Relaxed structures from a DFT study of Ru at the coincidence interface of Rh(111) with β-Si3N4(0001)

They can include metastable forms and reference structures, such as a clean host or a free molecule. Learned potentials proposed many of the starting structures, and made any amorphous part.

A periodic cell (N96Rh124RuSi72), relaxed in r2SCAN with the first 67 atoms held:
293
Lattice="13.4368 0 0 -6.7184 11.6366 0 0 0 22.7301" pbc="T T T"
Rh 10.272 2.327 1.402
Rh 6.217 4.758 1.366
Rh -0.51 6.887 1.366
Rh 3.595 9.337 1.402
Rh -5.709 11.634 1.366
Rh -0.433 11.614 1.402
Rh -0.466 2.345 1.535
Rh 4.921 2.306 1.535
Rh 8.904 4.659 1.485
Rh 2.261 6.991 1.535
Rh -1.768 9.264 1.485
Rh 6.298 9.356 1.485
Rh 11.728 0.051 1.618
Rh 7.529 2.377 1.618
Rh 0.896 9.215 1.618
Rh 3.647 0.031 1.661
Rh 8.957 0.002 1.681
Rh 2.267 2.318 1.717
Rh -1.8 4.586 1.661
Rh 0.871 4.637 1.717
Rh 3.578 4.687 1.717
Rh -3.114 6.835 1.651
Rh 4.869 7.025 1.661
Rh 7.474 7.039 1.651
Rh -4.362 9.404 1.651
N 11.208 1.064 20.898
N 2.041 1.397 20.892
N 6.912 1.42 20.898
N 4.489 4.951 20.892
N 0.186 5.294 20.892
N 8.804 5.269 20.897
N -2.246 8.872 20.897
N 6.876 9.138 20.897
N 2.033 9.158 20.898
Si 5.164 1.6 20.961
Si -1.199 2.488 20.961
Si 9.484 3.67 20.998
Si -1.53 5.523 21.014
Si 5.545 6.323 21.014
Si 2.751 7.554 20.961
Si 5.152 9.348 20.998
Si -1.201 10.26 20.998
Si -4.018 11.432 21.014
N -2.229 3.908 21.07
N 4.496 7.736 21.07
N -2.269 11.634 21.07
N 2.239 3.881 22.198
N 8.957 0.002 22.286
Si 10.708 0.246 22.33
Si 7.87 1.396 22.33
Si 1.521 2.25 22.301
N -0.155 2.424 22.279
N 4.697 2.535 22.279
Si 4.01 4.075 22.301
Si 1.185 5.318 22.301
N 2.175 6.682 22.279
N -4.48 7.76 22.282
Si 1.574 10 22.33
N 9.006 2.753 22.417
Si 8.342 6.039 22.371
N 6.59 6.101 22.415
N -1.86 6.539 22.415
Si -2.683 8.087 22.371
Si 7.775 9.152 22.371
N 4.597 10.22 22.417
N -0.169 10.305 22.417
N -4.733 10.638 22.415
Rh 6.287 1.532 3.692
Rh 11.62 1.552 3.69
Rh -3.101 8.522 3.749
Rh 2.25 8.56 3.695
Rh 0.885 1.534 3.764
Rh 3.631 1.554 3.825
Rh 8.958 1.564 3.796
Rh -0.468 3.84 3.828
Rh 4.95 3.881 3.764
Rh 7.605 3.889 3.808
Rh 10.299 3.859 3.804
Rh -1.78 6.194 3.792
Rh 0.882 6.224 3.753
Rh 3.56 6.248 3.827
Rh 6.254 6.204 3.794
Rh 8.928 6.186 3.751
Rh -0.448 8.523 3.81
Rh 4.91 8.552 3.797
Rh 7.61 8.573 3.75
Rh -4.471 10.88 3.792
Rh -1.77 10.869 3.799
Rh 0.886 10.854 3.801
Rh 3.6 10.861 3.796
Rh 6.286 10.868 3.807
Rh 2.24 3.878 3.875
Rh -4.479 7.761 5.882
Rh 2.226 0.79 5.952
Rh 4.956 0.788 5.983
Rh 7.623 0.794 5.951
Rh 10.31 0.765 5.957
Rh 12.975 0.782 5.979
Rh 0.876 3.11 6.015
Rh 3.594 3.084 6.014
Rh 6.278 3.09 5.985
Rh 8.968 3.115 5.994
Rh 11.644 3.078 5.991
Rh -0.427 5.444 5.955
Rh 4.924 5.412 5.955
Rh 7.606 5.429 5.966
Rh 10.297 5.433 5.965
Rh 2.253 5.452 6.011
Rh -1.787 7.752 5.962
Rh 0.907 7.776 5.988
Rh 3.567 7.778 5.986
Rh 6.276 7.766 5.963
Rh -5.817 10.097 5.969
Rh -3.128 10.081 5.965
Rh -0.443 10.081 6.009
Rh 2.222 10.082 5.965
Rh 4.932 10.077 5.992
Rh 0.877 0.01 8.133
Rh 3.56 0.029 8.095
Rh 6.283 0.036 8.149
Rh 6.276 4.632 8.138
Rh -1.751 4.666 8.099
Rh 4.919 6.947 8.096
Rh -3.171 7.009 8.133
Rh -0.423 7.014 8.13
Rh 7.655 7.009 8.129
Rh -4.48 9.266 8.134
Rh 2.235 11.633 8.132
Rh 2.231 2.325 8.167
Rh 10.342 2.31 8.159
Rh 7.654 2.372 8.196
Rh 3.592 4.648 8.16
Rh 0.902 4.674 8.164
Rh 8.996 4.675 8.182
Rh -1.81 9.336 8.174
Ru 0.836 9.327 8.216
Rh 3.536 9.294 8.157
Rh 6.27 9.272 8.181
Rh 4.947 11.587 8.19
Rh -0.425 2.326 8.272
Rh 4.921 2.351 8.275
Rh 2.22 6.986 8.267
Rh 6.34 6.206 10.182
Rh -1.818 6.269 10.184
Rh -4.508 10.807 10.18
Rh 9.013 1.563 10.328
Rh 10.478 3.847 10.295
Rh 2.246 3.88 10.295
Rh 4.818 8.409 10.294
Rh 2.135 8.614 10.348
Rh 3.577 10.822 10.334
Rh 0.872 10.895 10.313
Rh -1.841 11.021 10.298
Rh 11.646 1.411 10.362
Rh 6.406 1.62 10.363
Rh -0.495 8.586 10.391
Rh 6.272 10.784 10.438
Rh 0.938 1.469 10.509
Rh 3.554 1.705 10.514
Rh -0.29 3.831 10.518
Rh 4.983 3.948 10.509
Rh 7.688 3.92 10.467
Rh 3.469 6.104 10.513
Rh 0.811 6.215 10.512
Rh 8.994 6.213 10.457
Rh 7.601 8.503 10.473
Rh -3.142 8.558 10.473
N 2.08 1.36 12.28
Si 9.311 3.685 12.328
N 4.49 4.994 12.276
N 0.14 5.27 12.279
N 8.626 5.269 12.28
Si -1.583 5.558 12.317
Si 5.596 6.346 12.312
N -2.205 8.726 12.309
N 6.968 9.269 12.291
Si 5.259 9.484 12.326
Si -1.148 10.076 12.327
Si -4.021 11.362 12.317
N 11.231 1.211 12.389
N 6.771 1.362 12.389
Si 5.082 1.552 12.369
Si -1.192 2.579 12.369
N 11.077 3.948 12.383
Si 2.823 7.489 12.37
N 4.592 7.824 12.382
N 2.135 9.045 12.381
N -2.24 11.495 12.382
N 2.237 3.874 13.585
N 2.236 11.629 13.61
Si 10.695 0.24 13.674
Si 7.875 1.38 13.676
Si 1.558 2.273 13.677
Si 3.963 4.087 13.675
Si 1.189 5.262 13.678
Si 8.225 6.159 13.709
N 8.946 7.748 13.671
Si -2.754 7.922 13.722
Si 7.939 9.174 13.715
Si 1.574 9.999 13.67
N -0.176 10.141 13.749
N -0.175 2.505 13.771
N 4.632 2.472 13.769
N 8.876 2.823 13.754
N -2.041 6.347 13.787
N 6.508 6.339 13.781
N 2.256 6.646 13.773
N 4.729 10.29 13.752
N -4.484 10.573 13.785
N 4.483 4.907 15.149
N 11.195 1.04 15.167
N 2.007 1.414 15.151
N 6.933 1.414 15.168
Si 5.191 1.61 15.185
Si -1.202 2.45 15.185
Si 9.432 3.681 15.176
N 11.188 3.866 15.155
N 0.22 5.306 15.151
N 8.719 5.29 15.16
Si -1.533 5.474 15.195
Si 5.503 6.34 15.193
Si 2.722 7.566 15.186
N 4.47 7.765 15.154
N -2.237 8.784 15.168
N 2.019 9.171 15.165
N 6.939 9.188 15.165
Si 5.19 9.379 15.176
Si -1.194 10.201 15.174
Si -3.981 11.449 15.194
N -2.23 11.632 15.153
Si 10.702 0.19 16.598
Si 7.916 1.413 16.598
Si 1.528 2.266 16.594
N -0.222 2.44 16.621
N 4.712 2.465 16.621
N 8.939 2.847 16.626
N 2.237 3.877 16.579
Si 3.986 4.068 16.594
Si 1.197 5.296 16.595
Si 8.245 6.146 16.605
N -2.008 6.339 16.635
N 6.491 6.321 16.631
N 2.223 6.725 16.622
N 8.955 7.755 16.606
Si -2.733 7.945 16.611
Si 7.916 9.175 16.608
Si 1.53 10.026 16.596
N -0.223 10.194 16.623
N 4.713 10.224 16.625
N -4.492 10.607 16.635
N 2.237 11.634 16.589
N 11.21 1.025 18.045
N 2 1.408 18.04
N 6.941 1.438 18.046
N 4.496 4.907 18.039
N 0.217 5.319 18.041
N 8.72 5.288 18.049
N 1.999 9.171 18.044
Si 5.187 1.607 18.062
Si -1.203 2.459 18.062
Si 9.448 3.686 18.073
N 11.195 3.88 18.087
Si -1.535 5.491 18.087
Si 5.521 6.338 18.085
Si 2.729 7.568 18.062
N 4.479 7.756 18.086
N -2.225 8.788 18.051
N 6.935 9.195 18.051
Si 5.184 9.366 18.074
Si -1.201 10.219 18.073
Si -3.992 11.441 18.086
N -2.243 11.634 18.086
N 8.957 0 19.508
Si 10.706 0.183 19.481
Si 7.924 1.424 19.481
Si 1.523 2.268 19.476
N -0.226 2.451 19.494
N 4.707 2.459 19.494
N 8.961 2.844 19.524
N 2.238 3.88 19.49
Si 3.992 4.066 19.476
Si 1.2 5.304 19.476
Si 8.257 6.144 19.492
N 6.507 6.318 19.532
N -2.009 6.357 19.533
N 2.234 6.728 19.495
N -4.48 7.758 19.514
Si -2.733 7.959 19.494
Si 7.909 9.171 19.493
Si 1.522 10.031 19.48
N -0.226 10.219 19.523
N 4.698 10.212 19.524
N -4.503 10.599 19.534

A periodic cell (N96Rh124RuSi72), relaxed in r2SCAN with the first 67 atoms held:
293
Lattice="13.4368 0 0 -6.7184 11.6366 0 0 0 22.7301" pbc="T T T"
Rh 10.272 2.327 1.402
Rh 6.217 4.758 1.366
Rh -0.51 6.887 1.366
Rh 3.595 9.337 1.402
Rh -5.709 11.634 1.366
Rh -0.433 11.614 1.402
Rh -0.466 2.345 1.535
Rh 4.921 2.306 1.535
Rh 8.904 4.659 1.485
Rh 2.261 6.991 1.535
Rh -1.768 9.264 1.485
Rh 6.298 9.356 1.485
Rh 11.728 0.051 1.618
Rh 7.529 2.377 1.618
Rh 0.896 9.215 1.618
Rh 3.647 0.031 1.661
Rh 8.957 0.002 1.681
Rh 2.267 2.318 1.717
Rh -1.8 4.586 1.661
Rh 0.871 4.637 1.717
Rh 3.578 4.687 1.717
Rh -3.114 6.835 1.651
Rh 4.869 7.025 1.661
Rh 7.474 7.039 1.651
Rh -4.362 9.404 1.651
N 11.208 1.064 20.898
N 2.041 1.397 20.892
N 6.912 1.42 20.898
N 4.489 4.951 20.892
N 0.186 5.294 20.892
N 8.804 5.269 20.897
N -2.246 8.872 20.897
N 6.876 9.138 20.897
N 2.033 9.158 20.898
Si 5.164 1.6 20.961
Si -1.199 2.488 20.961
Si 9.484 3.67 20.998
Si -1.53 5.523 21.014
Si 5.545 6.323 21.014
Si 2.751 7.554 20.961
Si 5.152 9.348 20.998
Si -1.201 10.26 20.998
Si -4.018 11.432 21.014
N -2.229 3.908 21.07
N 4.496 7.736 21.07
N -2.269 11.634 21.07
N 2.239 3.881 22.198
N 8.957 0.002 22.286
Si 10.708 0.246 22.33
Si 7.87 1.396 22.33
Si 1.521 2.25 22.301
N -0.155 2.424 22.279
N 4.697 2.535 22.279
Si 4.01 4.075 22.301
Si 1.185 5.318 22.301
N 2.175 6.682 22.279
N -4.48 7.76 22.282
Si 1.574 10 22.33
N 9.006 2.753 22.417
Si 8.342 6.039 22.371
N 6.59 6.101 22.415
N -1.86 6.539 22.415
Si -2.683 8.087 22.371
Si 7.775 9.152 22.371
N 4.597 10.22 22.417
N -0.169 10.305 22.417
N -4.733 10.638 22.415
Rh 6.284 1.53 3.694
Rh 11.616 1.55 3.691
Rh 8.927 6.184 3.75
Rh -3.102 8.519 3.75
Rh 2.247 8.557 3.692
Rh 0.881 1.53 3.762
Rh 3.623 1.555 3.82
Rh 8.954 1.564 3.795
Rh -0.471 3.838 3.829
Rh 4.947 3.877 3.765
Rh 7.602 3.887 3.806
Rh 10.296 3.857 3.802
Rh -1.781 6.192 3.791
Rh 0.881 6.224 3.763
Rh 3.558 6.246 3.826
Rh 6.252 6.202 3.793
Rh -0.452 8.516 3.801
Rh 4.907 8.55 3.797
Rh 7.608 8.571 3.75
Rh -4.474 10.877 3.793
Rh -1.773 10.866 3.808
Rh 0.881 10.853 3.8
Rh 3.591 10.858 3.803
Rh 6.281 10.864 3.809
Rh 2.237 3.874 3.875
Rh 8.955 7.758 5.882
Rh 2.224 0.787 5.953
Rh 4.956 0.783 5.997
Rh 7.61 0.784 5.97
Rh 10.303 0.763 5.959
Rh 12.97 0.779 5.979
Rh 0.872 3.103 6.014
Rh 3.592 3.081 6.014
Rh 6.274 3.09 5.977
Rh 8.963 3.111 5.992
Rh 11.637 3.073 5.992
Rh -0.431 5.438 5.954
Rh 2.249 5.446 6.009
Rh 4.921 5.409 5.954
Rh 7.604 5.426 5.966
Rh 10.293 5.431 5.965
Rh -1.786 7.754 5.968
Rh 0.899 7.77 5.981
Rh 3.56 7.774 5.988
Rh 6.272 7.763 5.961
Rh -5.822 10.094 5.971
Rh -3.136 10.078 5.963
Rh -0.462 10.098 6.008
Rh 2.222 10.079 5.954
Rh 4.928 10.075 5.994
Rh 0.867 0.008 8.133
Rh 3.564 0.027 8.094
Rh 6.271 4.626 8.134
Rh -1.755 4.665 8.099
Rh 4.916 6.943 8.096
Rh -3.179 7.001 8.133
Rh -0.432 6.999 8.136
Rh 7.65 7.005 8.128
Rh -4.479 9.264 8.134
Rh 2.22 11.631 8.137
Ru 6.277 0.041 8.176
Rh 2.228 2.32 8.167
Rh 10.33 2.301 8.16
Rh 7.637 2.352 8.188
Rh 3.585 4.647 8.159
Rh 0.898 4.663 8.161
Rh 8.993 4.671 8.179
Rh -1.82 9.343 8.184
Rh 0.827 9.324 8.195
Rh 3.539 9.287 8.157
Rh 6.264 9.269 8.181
Rh 4.943 11.582 8.194
Rh -0.432 2.319 8.272
Rh 4.928 2.328 8.272
Rh 2.227 6.961 8.27
Rh 6.336 6.2 10.18
Rh -1.827 6.263 10.183
Rh -4.518 10.808 10.18
Rh 9.004 1.551 10.335
Rh 10.469 3.839 10.294
Rh 2.241 3.874 10.294
Rh 4.809 8.402 10.295
Rh 3.562 10.809 10.329
Rh 0.854 10.892 10.324
Rh -1.853 11.013 10.285
Rh 11.633 1.403 10.362
Rh 6.396 1.617 10.36
Rh 7.682 3.908 10.441
Rh 2.111 8.598 10.361
Rh 6.262 10.78 10.443
Rh 0.93 1.466 10.512
Rh 3.545 1.702 10.518
Rh -0.298 3.826 10.512
Rh 4.98 3.945 10.505
Rh 3.466 6.096 10.519
Rh 0.806 6.207 10.504
Rh 8.985 6.207 10.459
Rh 7.595 8.5 10.471
Rh -3.158 8.559 10.467
Rh -0.522 8.567 10.466
N 2.082 1.363 12.278
Si 9.308 3.694 12.326
N 4.494 4.996 12.276
N 0.143 5.269 12.276
N 8.642 5.281 12.288
Si -1.581 5.552 12.314
Si 5.603 6.346 12.313
N -2.163 8.717 12.285
N 6.972 9.269 12.29
Si 5.263 9.485 12.326
Si -1.13 10.099 12.329
Si -4.02 11.365 12.315
N 11.238 1.209 12.389
N 6.769 1.363 12.388
Si 5.079 1.556 12.369
Si -1.188 2.577 12.367
N 11.078 3.944 12.381
Si 2.83 7.502 12.368
N 4.599 7.825 12.382
N 2.154 9.064 12.387
N -2.239 11.497 12.385
N 8.959 0.001 13.613
N 2.24 3.878 13.585
Si 10.7 0.243 13.675
Si 7.876 1.385 13.675
Si 1.561 2.277 13.676
Si 3.966 4.09 13.675
Si 1.193 5.267 13.675
Si 8.236 6.168 13.711
N -4.475 7.758 13.664
Si -2.736 7.925 13.711
Si 7.945 9.178 13.714
Si 1.582 10.008 13.676
N -0.171 2.507 13.77
N 4.633 2.475 13.77
N 8.874 2.83 13.752
N -2.034 6.347 13.782
N 6.517 6.345 13.782
N 2.257 6.655 13.769
N -0.168 10.152 13.755
N 4.733 10.292 13.752
N -4.479 10.577 13.784
N 4.487 4.91 15.149
N 0.224 5.309 15.149
N 4.491 -0.001 15.156
N 11.199 1.043 15.168
N 2.01 1.417 15.15
N 6.934 1.419 15.168
Si 5.193 1.613 15.185
Si -1.199 2.454 15.184
Si 9.434 3.686 15.175
N 11.191 3.869 15.153
N 8.726 5.297 15.162
Si -1.529 5.476 15.193
Si 5.508 6.344 15.192
Si 2.725 7.569 15.185
N 4.474 7.768 15.153
N -2.229 8.786 15.161
N 2.024 9.175 15.168
N 6.944 9.189 15.163
Si 5.194 9.381 15.175
Si -1.189 10.207 15.177
Si -3.977 11.453 15.194
N 8.958 0.001 16.59
Si 10.704 0.193 16.598
Si 7.918 1.417 16.598
Si 1.531 2.269 16.594
N -0.22 2.443 16.621
N 4.714 2.467 16.621
N 8.941 2.851 16.624
N 2.24 3.879 16.578
Si 3.989 4.071 16.593
Si 1.199 5.298 16.594
Si 8.248 6.149 16.606
N -2.004 6.341 16.632
N 6.494 6.324 16.632
N 2.225 6.728 16.621
N -4.478 7.758 16.604
Si -2.73 7.948 16.606
Si 7.919 9.178 16.607
Si 1.534 10.029 16.598
N -0.22 10.197 16.625
N 4.717 10.226 16.624
N -4.489 10.609 16.634
N 11.212 1.027 18.045
N 2.001 1.409 18.04
N 6.942 1.44 18.045
N 4.498 4.909 18.039
N 0.219 5.321 18.04
N 8.722 5.29 18.049
N -2.223 8.789 18.049
N 2.001 9.172 18.046
N 6.937 9.197 18.049
N 4.477 -0.001 18.087
Si 5.188 1.609 18.062
Si -1.202 2.461 18.062
Si 9.45 3.688 18.073
N -2.24 3.882 18.086
Si -1.533 5.494 18.085
Si 5.523 6.34 18.085
Si 2.731 7.569 18.062
N 4.481 7.758 18.086
Si 5.186 9.367 18.073
Si -1.2 10.22 18.073
Si -3.99 11.443 18.086
N 8.957 0.001 19.508
Si 10.706 0.184 19.48
Si 7.925 1.425 19.48
Si 1.524 2.269 19.476
N -0.226 2.453 19.494
N 4.708 2.46 19.494
N 8.962 2.845 19.524
N 2.239 3.88 19.49
Si 3.992 4.067 19.476
Si 1.201 5.305 19.476
Si 8.258 6.146 19.492
N 6.508 6.319 19.532
N -2.008 6.358 19.532
N 2.235 6.729 19.494
N -4.48 7.759 19.514
Si -2.732 7.96 19.492
Si 7.909 9.172 19.493
Si 1.523 10.032 19.48
N -0.225 10.22 19.524
N 4.699 10.213 19.523
N -4.503 10.6 19.533

A periodic cell (N96Rh124RuSi72), relaxed in r2SCAN with the first 67 atoms held:
293
Lattice="13.4368 0 0 -6.7184 11.6366 0 0 0 22.7301" pbc="T T T"
Rh 10.272 2.327 1.402
Rh 6.217 4.758 1.366
Rh -0.51 6.887 1.366
Rh 3.595 9.337 1.402
Rh -5.709 11.634 1.366
Rh -0.433 11.614 1.402
Rh -0.466 2.345 1.535
Rh 4.921 2.306 1.535
Rh 8.904 4.659 1.485
Rh 2.261 6.991 1.535
Rh -1.768 9.264 1.485
Rh 6.298 9.356 1.485
Rh 11.728 0.051 1.618
Rh 7.529 2.377 1.618
Rh 0.896 9.215 1.618
Rh 3.647 0.031 1.661
Rh 8.957 0.002 1.681
Rh 2.267 2.318 1.717
Rh -1.8 4.586 1.661
Rh 0.871 4.637 1.717
Rh 3.578 4.687 1.717
Rh -3.114 6.835 1.651
Rh 4.869 7.025 1.661
Rh 7.474 7.039 1.651
Rh -4.362 9.404 1.651
N 11.208 1.064 20.898
N 2.041 1.397 20.892
N 6.912 1.42 20.898
N 4.489 4.951 20.892
N 0.186 5.294 20.892
N 8.804 5.269 20.897
N -2.246 8.872 20.897
N 6.876 9.138 20.897
N 2.033 9.158 20.898
Si 5.164 1.6 20.961
Si -1.199 2.488 20.961
Si 9.484 3.67 20.998
Si -1.53 5.523 21.014
Si 5.545 6.323 21.014
Si 2.751 7.554 20.961
Si 5.152 9.348 20.998
Si -1.201 10.26 20.998
Si -4.018 11.432 21.014
N -2.229 3.908 21.07
N 4.496 7.736 21.07
N -2.269 11.634 21.07
N 2.239 3.881 22.198
N 8.957 0.002 22.286
Si 10.708 0.246 22.33
Si 7.87 1.396 22.33
Si 1.521 2.25 22.301
N -0.155 2.424 22.279
N 4.697 2.535 22.279
Si 4.01 4.075 22.301
Si 1.185 5.318 22.301
N 2.175 6.682 22.279
N -4.48 7.76 22.282
Si 1.574 10 22.33
N 9.006 2.753 22.417
Si 8.342 6.039 22.371
N 6.59 6.101 22.415
N -1.86 6.539 22.415
Si -2.683 8.087 22.371
Si 7.775 9.152 22.371
N 4.597 10.22 22.417
N -0.169 10.305 22.417
N -4.733 10.638 22.415
Rh 6.284 1.535 3.692
Rh 11.617 1.553 3.689
Rh -3.103 8.522 3.75
Rh 2.248 8.56 3.694
Rh 0.882 1.535 3.763
Rh 3.628 1.557 3.825
Rh 8.954 1.567 3.796
Rh -0.471 3.842 3.828
Rh 4.947 3.883 3.766
Rh 7.601 3.892 3.807
Rh 10.296 3.861 3.804
Rh -1.783 6.196 3.792
Rh 0.881 6.228 3.762
Rh 3.557 6.25 3.828
Rh 6.251 6.206 3.793
Rh 8.925 6.188 3.75
Rh -0.452 8.524 3.81
Rh 4.907 8.552 3.799
Rh 7.607 8.574 3.75
Rh -4.473 10.88 3.793
Rh -1.773 10.872 3.799
Rh 0.883 10.856 3.8
Rh 3.591 10.86 3.804
Rh 6.286 10.871 3.802
Rh 2.239 3.879 3.873
Rh -4.483 7.763 5.882
Rh 2.221 0.793 5.951
Rh 4.95 0.792 5.984
Rh 7.617 0.794 5.956
Rh 10.305 0.768 5.957
Rh 12.969 0.783 5.975
Rh 0.872 3.11 6.012
Rh 3.588 3.088 6.014
Rh 6.273 3.094 5.984
Rh 8.962 3.119 5.993
Rh 11.639 3.08 5.99
Rh -0.431 5.442 5.953
Rh 4.919 5.416 5.955
Rh 7.601 5.432 5.966
Rh 10.292 5.437 5.965
Rh 2.248 5.453 6.01
Rh -1.788 7.757 5.968
Rh 0.901 7.774 5.982
Rh 3.562 7.784 5.995
Rh 6.27 7.77 5.963
Rh -5.825 10.098 5.97
Rh -3.135 10.084 5.965
Rh -0.462 10.091 5.995
Rh 2.22 10.086 5.96
Rh 4.931 10.081 5.986
Rh 0.869 0.013 8.13
Rh 3.55 0.033 8.094
Rh 8.952 0.013 8.131
Rh 6.27 4.636 8.14
Rh -1.754 4.671 8.099
Rh 4.919 6.948 8.098
Rh -3.179 7.009 8.136
Rh -0.439 6.998 8.132
Rh 7.647 7.012 8.129
Rh -4.485 9.268 8.134
Rh 6.266 0.051 8.155
Rh 2.225 2.328 8.167
Rh 10.333 2.311 8.158
Rh 7.647 2.377 8.196
Rh 0.899 4.671 8.164
Rh 3.584 4.653 8.162
Rh 8.99 4.678 8.181
Rh -1.83 9.337 8.181
Rh 0.832 9.316 8.222
Rh 3.515 9.287 8.192
Rh 6.253 9.274 8.182
Rh 4.939 11.589 8.183
Rh -0.431 2.326 8.27
Rh 4.918 2.35 8.274
Rh 2.221 6.973 8.29
Rh 6.334 6.212 10.184
Rh -1.822 6.269 10.185
Rh -4.52 10.811 10.178
Rh 9 1.571 10.329
Rh 10.473 3.848 10.294
Rh 2.238 3.881 10.297
Rh 4.795 8.411 10.309
Ru 2.113 8.637 10.331
Rh 3.554 10.818 10.325
Rh 0.867 10.903 10.333
Rh -1.85 11.027 10.292
Rh 11.638 1.417 10.358
Rh 6.391 1.64 10.368
Rh 6.254 10.79 10.427
Rh 0.929 1.47 10.513
Rh 3.547 1.71 10.517
Rh -0.297 3.833 10.511
Rh 7.683 3.929 10.473
Rh 4.978 3.956 10.503
Rh 3.457 6.104 10.526
Rh 0.81 6.237 10.528
Rh 8.99 6.216 10.46
Rh 7.598 8.508 10.473
Rh -3.162 8.563 10.467
Rh -0.509 8.581 10.46
N 2.081 1.358 12.28
Si 9.313 3.677 12.326
N 4.492 4.996 12.276
N 0.144 5.268 12.28
N 8.627 5.262 12.279
Si -1.578 5.548 12.313
Si 5.6 6.347 12.315
N -2.168 8.711 12.285
N 6.979 9.252 12.299
Si 5.276 9.479 12.329
Si -1.135 10.09 12.323
Si -4.023 11.359 12.314
N 11.241 1.204 12.388
N 6.771 1.35 12.389
Si 5.08 1.547 12.369
Si -1.185 2.572 12.366
N 11.08 3.94 12.382
Si 2.83 7.475 12.371
N 4.595 7.824 12.395
N 2.124 9.031 12.356
N -2.241 11.49 12.383
N 2.241 3.872 13.585
N 2.244 11.622 13.602
Si 10.704 0.236 13.672
Si 7.879 1.373 13.673
Si 1.562 2.271 13.677
Si 3.967 4.085 13.674
Si 1.191 5.258 13.679
Si 8.233 6.156 13.707
N 8.964 7.744 13.665
Si -2.735 7.916 13.71
Si 7.949 9.166 13.718
Si 1.583 9.993 13.666
N -0.166 10.139 13.748
N -0.17 2.503 13.77
N 4.637 2.47 13.768
N 8.879 2.817 13.754
N -2.032 6.34 13.783
N 6.516 6.339 13.782
N 2.256 6.645 13.777
N 4.732 10.284 13.751
N -4.477 10.568 13.785
N 4.487 4.905 15.148
N 11.2 1.037 15.165
N 2.011 1.411 15.15
N 6.938 1.409 15.167
Si 5.196 1.608 15.184
Si -1.198 2.448 15.184
Si 9.435 3.677 15.175
N 11.191 3.862 15.154
N 0.223 5.301 15.152
N 8.725 5.288 15.159
Si -1.529 5.469 15.194
Si 5.51 6.337 15.193
Si 2.728 7.561 15.188
N 4.475 7.761 15.157
N -2.228 8.78 15.159
N 2.027 9.168 15.16
N 6.945 9.182 15.165
Si 5.195 9.374 15.176
Si -1.187 10.199 15.172
Si -3.975 11.446 15.193
N -2.224 11.63 15.152
Si 10.706 0.188 16.597
Si 7.92 1.411 16.598
Si 1.532 2.263 16.594
N -0.219 2.438 16.62
N 4.716 2.463 16.619
N 8.942 2.845 16.625
N 2.241 3.874 16.578
Si 3.99 4.066 16.593
Si 1.199 5.293 16.596
Si 8.25 6.143 16.604
N -2.004 6.337 16.632
N 6.496 6.318 16.632
N 2.225 6.723 16.624
N -4.477 7.753 16.603
Si -2.729 7.944 16.605
Si 7.921 9.173 16.609
Si 1.536 10.023 16.593
N -0.218 10.191 16.622
N 4.718 10.222 16.623
N -4.487 10.604 16.634
N 2.241 11.632 16.586
N 11.212 1.024 18.044
N 2.002 1.406 18.041
N 6.943 1.435 18.045
N 4.499 4.905 18.039
N 0.219 5.318 18.041
N 8.723 5.287 18.049
N -2.222 8.786 18.047
N 2.003 9.17 18.043
Si 5.19 1.606 18.062
Si -1.201 2.458 18.061
Si 9.451 3.685 18.073
N -2.24 3.878 18.085
Si -1.533 5.49 18.086
Si 5.524 6.336 18.085
Si 2.732 7.566 18.063
N 4.482 7.755 18.086
N 6.938 9.194 18.05
Si 5.187 9.364 18.074
Si -1.198 10.217 18.071
Si -3.989 11.44 18.086
N -2.24 11.633 18.084
N 8.958 0 19.507
Si 10.707 0.183 19.48
Si 7.925 1.423 19.481
Si 1.524 2.267 19.476
N -0.226 2.451 19.494
N 4.709 2.458 19.493
N 8.962 2.843 19.524
N 2.24 3.879 19.489
Si 3.993 4.065 19.476
Si 1.201 5.304 19.477
Si 8.258 6.144 19.491
N 6.509 6.317 19.532
N -2.007 6.357 19.532
N 2.235 6.727 19.495
N -4.479 7.758 19.513
Si -2.732 7.959 19.492
Si 7.91 9.17 19.494
Si 1.524 10.03 19.479
N -0.224 10.218 19.522
N 4.699 10.211 19.523
N -4.501 10.599 19.533
